Relaxed point defects in Mg2SeS (P-4m2)

Each is one defect in a periodic cell, named by the atoms that it adds and removes. Nearby atoms may have rearranged, and its site needn't be the most stable one. Unless it was free, the lattice is the bulk crystal's, which may come from another functional.

One interstitial Fe atom (FeMg24S12Se12, charge +2, atomic moments summing to 3.8 μB), relaxed in r2SCAN:
49
Lattice="-4.1056 -8.2113 -5.7972 4.1056 -8.2113 5.7972 -8.2113 4.1056 5.7972" pbc="T T T"
S -2.059 -10.265 -2.871
S -6.347 -6.147 -2.792
Mg -2.081 -4.084 -1.558
Mg -2.067 -12.343 -1.535
Mg -6.211 -8.243 -1.472
Mg -2.076 -8.214 -1.521
Mg -6.237 -4.035 -1.518
Se -4.151 -4.081 -0.072
Se -4.09 -12.313 0.02
Se -4.13 -8.189 0.001
Se -0.042 -4.096 -0.016
Se -8.408 -3.952 -0.026
Se -8.219 -8.183 0.088
Mg 0.02 -10.255 1.51
Mg -4.099 -10.249 1.503
Mg -0.041 -6.159 1.518
Mg -8.288 -6.085 1.515
Mg -4.078 -6.101 1.458
Mg -4.039 -2.061 1.491
Mg 0.018 -2.06 1.536
Mg -0.241 -14.376 1.729
Mg -8.036 -2.014 1.707
S -2.053 -10.276 2.844
S -6.176 -5.971 2.779
S -10.29 -2.049 2.766
S -2.088 -6.154 2.901
S 2.019 -6.156 2.89
S -2.026 -2.028 2.89
S -6.181 -10.267 3.026
S -6.03 -2.046 2.959
Mg -6.168 -7.972 4.031
Mg -6.252 -12.553 4.05
Mg -2.046 -8.233 4.207
Mg 2.027 -8.194 4.234
Mg -6.109 -4.065 4.342
Mg -2.02 -4.093 4.254
Mg -6.146 -0.037 4.355
Fe -6.203 -10.264 5.662
Se -4.221 -8.339 5.723
Se -8.155 -12.209 5.796
Se -8.094 -8.338 5.779
Se -0.012 -8.241 5.752
Se -8.216 -4.109 5.772
Se -4.045 -4.121 5.832
Mg -0.054 -6.201 7.25
Mg -4.18 -6.221 7.255
Mg -4.158 -2.063 7.342
S -2.116 -6.339 8.591
S -6.158 -6.15 8.676

One interstitial Fe atom (FeMg24S12Se12, charge +4, atomic moments summing to 3.9 μB), loosely relaxed in r2SCAN:
49
Lattice="-4.1056 -8.2113 -5.7972 4.1056 -8.2113 5.7972 -8.2113 4.1056 5.7972" pbc="T T T"
S -2.026 -10.311 -2.849
S -6.388 -6.162 -2.73
Mg -2.033 -4.076 -1.586
Mg -2.031 -12.384 -1.535
Mg -6.215 -8.28 -1.457
Mg -2.037 -8.263 -1.542
Mg -6.252 -4.036 -1.503
Se -4.119 -4.11 -0.094
Se -4.055 -12.335 0.034
Se -4.095 -8.207 -0.008
Se -0.03 -4.128 -0.014
Se -8.403 -3.959 0.01
Se -8.189 -8.22 0.131
Mg 0.053 -10.256 1.527
Mg -0.031 -6.183 1.538
Mg -8.27 -6.113 1.536
Mg -4.058 -6.119 1.527
Mg 0.077 -2.096 1.55
Mg -4.077 -10.267 1.571
Mg -3.969 -2.099 1.557
Mg -0.329 -14.385 1.768
Mg -7.91 -2.069 1.754
S -10.273 -2.066 2.673
S -6.161 -5.977 2.785
S -2.014 -10.295 2.856
S -2.064 -6.194 2.931
S 2.029 -6.181 2.902
S -1.951 -2.061 2.91
S -5.938 -2.073 3.014
S -6.158 -10.289 3.1
Mg -6.205 -12.596 4.049
Mg -6.168 -7.974 4.024
Mg -2.047 -8.272 4.218
Mg 2.077 -8.198 4.24
Mg -2.005 -4.125 4.271
Mg -6.061 -4.101 4.378
Mg -6.108 -0.053 4.388
Se -8.086 -12.187 5.827
Se -8.055 -8.38 5.812
Se -4.247 -8.409 5.765
Se 0.012 -8.28 5.751
Se -8.199 -4.123 5.768
Fe -6.184 -10.258 5.87
Se -4.003 -4.145 5.871
Mg -4.183 -6.244 7.277
Mg -0.074 -6.237 7.306
Mg -4.131 -2.095 7.387
S -2.128 -6.382 8.605
S -6.143 -6.143 8.694

One interstitial Fe atom (FeMg24S12Se12, atomic moments summing to 2.1 μB), relaxed in r2SCAN:
49
Lattice="-4.1056 -8.2113 -5.7972 4.1056 -8.2113 5.7972 -8.2113 4.1056 5.7972" pbc="T T T"
S -6.193 -6.145 -2.931
Mg -2.048 -12.291 -1.571
Mg -6.139 -8.192 -1.555
Mg -6.17 -4.104 -1.559
Mg -2.067 -8.216 -1.463
Mg -2.057 -4.051 -1.5
Se -4.1 -12.287 -0.039
Se -8.197 -8.176 -0.029
Se -4.124 -8.188 0.017
Se 0.001 -8.193 0.021
Se -8.251 -4.104 -0.041
Se -4.133 -4.096 -0.013
Mg -0.057 -14.363 1.495
Mg -4.105 -10.25 1.505
Mg -0.007 -10.266 1.509
Mg -8.184 -6.14 1.52
Mg -4.105 -6.138 1.53
Mg 0.001 -6.121 1.513
Mg -8.155 -2.037 1.508
Mg -4.098 -2.033 1.501
Mg 0.001 -1.992 1.525
Fe -10.306 -3.849 1.743
S -10.245 -6.135 2.846
S -2.058 -10.259 2.884
S -6.159 -10.244 2.861
S -6.152 -6.138 2.902
S -2.048 -6.13 2.888
S -10.254 -1.986 2.894
S -6.132 -2.034 2.892
S -2.053 -2.032 2.875
Mg -6.155 -12.318 4.168
Mg -2.037 -8.195 4.241
Mg 2.059 -8.2 4.208
Mg -6.157 -8.209 4.259
Mg -6.179 -4.085 4.267
Mg -2.063 -4.077 4.257
Mg -6.151 0.026 4.261
Se -8.22 -8.2 5.769
Se -4.089 -8.217 5.76
Se 0.027 -8.206 5.755
Se -4.112 -4.092 5.781
Se -8.205 0.042 5.791
Mg -4.111 -6.163 7.276
Mg -0.007 -6.144 7.261
Mg -4.1 -2.022 7.278
S -2.053 -6.169 8.634
S -6.156 -6.161 8.661
S -6.145 -2.03 8.661
Se -4.069 -4.097 11.514

One interstitial Fe atom (FeMg24S12Se12, charge -2, atomic moments summing to 2.3 μB), loosely relaxed in r2SCAN:
49
Lattice="-4.1056 -8.2113 -5.7972 4.1056 -8.2113 5.7972 -8.2113 4.1056 5.7972" pbc="T T T"
Mg -3.993 -6.398 -4.05
S -6.167 -6.172 -2.87
S -2.049 -10.86 -2.471
Mg -2.042 -8.37 -1.949
Mg -6.096 -4.045 -1.632
Mg -6.133 -8.201 -1.458
Mg -1.978 -3.946 -1.462
Mg -2.038 -12.804 -1.217
Se -8.21 -3.976 -0.237
Se -4.005 -8.17 -0.064
Se -0.095 -8.179 -0.095
Se -8.23 -8.044 0.033
Se -4.109 -4.059 -0.001
Se 0.015 -3.894 0.123
Se 0.075 -12.503 0.175
Fe -10.17 -3.913 1.278
Mg -0.013 -10.256 1.376
Mg -0.062 -6.099 1.405
Mg -4.086 -10.197 1.458
Mg -4.163 -6.161 1.493
Mg -8.161 -1.989 1.523
Mg -4.036 -2.026 1.552
Mg -8.546 -5.967 1.747
Mg 0.365 -1.742 1.769
S -2.014 -10.193 2.82
S -6.19 -10.148 2.768
S 1.965 -6.274 2.795
S -6.214 -6.127 2.865
S -2.074 -6.097 2.859
S -6.106 -1.975 2.894
S -1.991 -1.992 2.9
S -10.108 -1.777 2.956
Mg -6.183 -12.242 4.044
Mg 2.011 -8.265 4.148
Mg -2.043 -8.155 4.214
Mg -6.248 -4.071 4.211
Mg -2.025 -4.043 4.244
Mg -6.238 -8.17 4.257
Mg -6.2 0.043 4.353
Se -4.101 -8.165 5.713
Se -4.136 -4.035 5.725
Se 0.009 -8.214 5.768
Se -0.085 -4.182 5.932
Mg -4.135 -6.113 7.234
Mg -4.183 -1.952 7.251
Mg -0.028 -6.229 7.398
S -6.191 -6.147 8.585
S -2.119 -6.195 8.657
Se -4.118 -4.022 11.327

One interstitial Fe atom (FeMg24S12Se12, charge -4, atomic moments summing to 2.7 μB), loosely relaxed in r2SCAN:
49
Lattice="-4.1056 -8.2113 -5.7972 4.1056 -8.2113 5.7972 -8.2113 4.1056 5.7972" pbc="T T T"
Mg -3.901 -6.579 -4.249
S -6.124 -6.229 -2.969
S -2.048 -10.791 -2.572
Mg -1.954 -8.337 -1.927
Mg -5.974 -4.186 -1.613
Mg -6.101 -8.208 -1.514
Mg -2.014 -3.94 -1.44
Mg -2.052 -12.727 -1.271
Se -8.052 -3.954 -0.208
Se -3.98 -8.241 -0.14
Se -0.095 -8.211 0.012
Se -8.143 -8.079 0.078
Se -4.063 -4.182 0.122
Se 0.043 -3.888 0.074
Se -4.146 -12.294 0.189
Mg -0.012 -10.418 1.309
Fe -9.879 -3.885 1.322
Mg -0.088 -6.051 1.394
Mg -4.024 -2.015 1.505
Mg 0.403 -1.595 1.618
Mg -4.096 -10.052 1.706
Mg -4.089 -6.417 1.65
Mg -8.083 -2.028 1.73
Mg -8.387 -5.95 1.785
S -1.903 -10.365 2.841
S 1.919 -6.228 2.755
S -6.278 -10.361 2.869
S -6.168 -6.189 2.937
S -1.997 -6.041 2.923
S -1.98 -1.996 2.872
S -5.994 -1.933 3
S -10.162 -1.787 3.016
Mg 1.613 -8.266 4.016
Mg -2.394 -8.237 4.065
Mg -5.997 -8.307 4.205
Mg -6.352 -4.09 4.172
Mg -1.987 -3.998 4.293
Mg -6.12 0.107 4.39
Mg -6.364 -12.284 4.473
Se 3.581 -8.253 5.447
Se -0.289 -8.206 5.735
Se -4.169 -4.067 5.716
Se -8.08 -8.49 5.819
Se -4.115 -8.19 5.961
Mg -4.113 -6.074 7.346
Mg -4.18 -2.016 7.284
Mg -0.057 -6.197 7.374
S -6.256 -6.186 8.548
S -2.088 -6.104 8.763

One interstitial Fe atom (FeMg24S12Se12, charge -3, atomic moments summing to 2.7 μB), loosely relaxed in r2SCAN:
49
Lattice="-4.1056 -8.2113 -5.7972 4.1056 -8.2113 5.7972 -8.2113 4.1056 5.7972" pbc="T T T"
S -2.26 -10.351 -3.076
S -6.324 -6.279 -2.913
Mg -5.78 -4.087 -1.821
Mg -2.549 -4.093 -1.78
Mg -2.125 -12.284 -1.624
Mg -1.658 -8.337 -1.607
Mg -6.186 -8.196 -1.452
Se -8.126 -4.103 -0.29
Se -3.971 -8.217 -0.152
Se -0.234 -4.157 -0.123
Se 0.039 -16.263 0.106
Se -8.22 -8.053 0.13
Se 0.018 -8.399 0.306
Se -4.195 -4.109 0.257
Mg -0.184 -2.092 1.399
Mg -4.157 -10.189 1.465
Mg -3.983 -6.28 1.531
Mg -0.045 -6.178 1.486
Fe -9.972 -4.168 1.565
Mg -4.128 -1.996 1.621
Mg -8.044 -2.385 1.727
Mg -0.09 -13.833 1.796
Mg -8.027 -5.867 1.761
Mg -0.031 -10.641 1.851
S -6.233 -10.309 2.788
S -10.285 -2.165 2.835
S -2.242 -10.113 2.921
S 2.007 -6.13 2.86
S -5.922 -6.36 2.95
S -2.004 -6.138 2.979
S -2.086 -2.029 2.954
S -6.054 -1.915 3.066
Mg -6.509 -4.192 4.102
Mg -6.178 -12.292 4.223
Mg -6.056 -8.361 4.287
Mg -2.152 -8.182 4.346
Mg 2.087 -8.107 4.316
Mg -2.139 -4.082 4.296
Mg -6.208 0.113 4.398
Se -8.239 -8.148 5.546
Se -4.254 -4.101 5.713
Se -0.017 -8.209 5.796
Se -0.04 -4.101 5.792
Se -4.115 -8.353 5.986
Mg -4.189 -2.027 7.243
Mg -0.099 -6.162 7.336
Mg -4.175 -6.142 7.281
S -2.145 -6.137 8.684
S -6.056 -6.003 8.782

One interstitial Fe atom (FeMg24S12Se12, charge -1, atomic moments summing to 2 μB), loosely relaxed in r2SCAN:
49
Lattice="-4.1056 -8.2113 -5.7972 4.1056 -8.2113 5.7972 -8.2113 4.1056 5.7972" pbc="T T T"
S -6.225 -6.134 -2.918
Mg -6.096 -8.18 -1.556
Mg -2.058 -8.189 -1.6
Mg -6.168 -4.086 -1.581
Mg -2.027 -12.325 -1.54
Mg -2.043 -4.065 -1.524
Se -8.275 -4.08 -0.136
Se -0.003 -12.387 0.033
Se -4.109 -12.286 -0.024
Se -4.073 -8.176 0.01
Se -0.045 -8.183 0.032
Se -8.172 -8.093 -0.005
Se -4.136 -4.092 -0.013
Se -0.014 -3.99 0.049
Mg 0.004 -10.28 1.487
Mg -4.086 -10.227 1.501
Mg -4.093 -6.142 1.532
Mg -0.011 -6.097 1.507
Mg -4.116 -2.027 1.501
Mg -0.03 -14.501 1.616
Mg -8.166 -6.011 1.596
Fe -10.302 -4.068 1.642
Mg -8.175 -2.156 1.6
Mg -0.029 -1.868 1.638
S -6.165 -10.191 2.81
S -2.038 -10.241 2.871
S -10.238 -6.221 2.87
S -6.105 -6.153 2.934
S -2.047 -6.125 2.908
S -6.113 -1.989 2.921
S -2.12 -2.042 2.915
S -10.249 -1.944 2.862
Mg -6.135 -12.301 4.041
Mg 2.094 -8.2 4.19
Mg -6.256 -4.069 4.237
Mg -6.162 -8.219 4.293
Mg -2.044 -8.198 4.25
Mg -2.084 -4.079 4.279
Mg -6.16 0.06 4.313
Se -8.107 -12.299 5.636
Se 0.048 -8.205 5.739
Se -4.081 -8.286 5.792
Se -4.16 -4.084 5.775
Mg -4.127 -6.186 7.249
Mg -0.008 -6.151 7.261
Mg -4.119 -1.979 7.251
S -6.153 -6.155 8.649
S -2.067 -6.199 8.596
S -6.153 -2.033 8.649

One interstitial Fe atom (FeMg24S12Se12, charge +1, atomic moments summing to 2.8 μB), relaxed in r2SCAN:
49
Lattice="-4.1056 -8.2113 -5.7972 4.1056 -8.2113 5.7972 -8.2113 4.1056 5.7972" pbc="T T T"
S -6.196 -6.133 -2.909
Mg -6.135 -4.076 -1.57
Mg -2.051 -12.303 -1.534
Mg -6.17 -8.195 -1.546
Mg -2.07 -4.073 -1.529
Mg -2.058 -8.189 -1.409
Se -4.099 -12.275 -0.034
Se -4.139 -8.182 0.002
Se -8.223 -4.086 -0.002
Se -4.121 -4.101 -0.021
Mg -0.088 -14.286 1.496
Mg -4.107 -10.24 1.507
Mg -0.003 -10.238 1.525
Mg -8.132 -6.192 1.515
Mg -4.093 -6.136 1.527
Mg 0.005 -6.135 1.521
Fe -10.273 -4.079 1.496
Mg -0.075 -2.095 1.49
Mg -8.142 -1.977 1.516
Mg -4.104 -2.036 1.493
S -10.267 -6.081 2.847
S -6.156 -10.236 2.88
S -2.061 -10.239 2.888
S -6.137 -6.134 2.906
S -2.042 -6.131 2.886
S -10.279 -2.084 2.852
S -6.137 -2.037 2.89
S -2.067 -2.035 2.883
Mg -6.158 -12.299 4.177
Mg 2.016 -8.187 4.205
Mg -6.148 0.025 4.247
Mg -6.139 -8.195 4.261
Mg -2.038 -8.18 4.254
Mg -6.143 -4.082 4.273
Mg -2.061 -4.086 4.262
Se -8.209 -12.293 5.781
Se -8.206 -8.162 5.767
Se -4.091 -8.19 5.777
Se 0.021 -8.194 5.773
Se -8.187 -4.083 5.806
Se -4.099 -4.085 5.79
Se -8.214 -0.005 5.754
Se -4.11 0.02 5.775
Mg -4.101 -6.138 7.289
Mg -0.013 -6.128 7.27
Mg -4.092 -2.031 7.289
S -6.147 -6.152 8.676
S -2.05 -6.145 8.663
S -6.138 -2.014 8.673

One interstitial Fe atom (FeMg24S12Se12, charge +3, atomic moments summing to 4.5 μB), relaxed in r2SCAN:
49
Lattice="-4.1056 -8.2113 -5.7972 4.1056 -8.2113 5.7972 -8.2113 4.1056 5.7972" pbc="T T T"
S -2.056 -10.269 -2.881
S -6.395 -6.15 -2.761
Mg -2.08 -4.062 -1.587
Mg -2.103 -12.337 -1.543
Mg -6.21 -8.261 -1.464
Mg -2.088 -8.233 -1.534
Mg -6.224 -4.029 -1.523
Se -4.136 -4.095 -0.095
Se -4.092 -12.307 0.043
Se -4.127 -8.185 -0.001
Se -0.049 -4.102 -0.045
Se -8.426 -3.947 -0.027
Se -8.204 -8.195 0.11
Mg -4.088 -10.236 1.506
Mg 0.008 -10.211 1.513
Mg -0.062 -6.153 1.513
Mg -8.281 -6.1 1.524
Mg -4.064 -6.098 1.453
Mg -4.006 -2.083 1.481
Mg 0.03 -2.089 1.531
Mg -0.326 -14.352 1.744
Mg -7.96 -2.043 1.719
S -10.295 -2.047 2.647
S -2.055 -10.274 2.847
S -6.167 -5.934 2.765
S -2.094 -6.151 2.915
S 1.998 -6.143 2.892
S -2.001 -2.028 2.881
S -5.979 -2.056 2.97
S -6.19 -10.267 3.122
Mg -6.225 -12.613 4.023
Mg -6.191 -7.916 4.011
Mg -2.023 -8.234 4.194
Mg 2.003 -8.179 4.211
Mg -2.01 -4.085 4.257
Mg -6.088 -4.058 4.364
Mg -6.126 -0.058 4.371
Fe -6.218 -10.254 5.748
Se -4.264 -8.378 5.727
Se -8.226 -4.093 5.747
Se -8.114 -12.163 5.788
Se -8.084 -8.343 5.782
Se -0.006 -8.254 5.756
Se -4.024 -4.116 5.854
Mg -0.067 -6.213 7.242
Mg -4.191 -6.211 7.261
Mg -4.181 -2.066 7.365
S -2.127 -6.386 8.576
S -6.167 -6.134 8.663
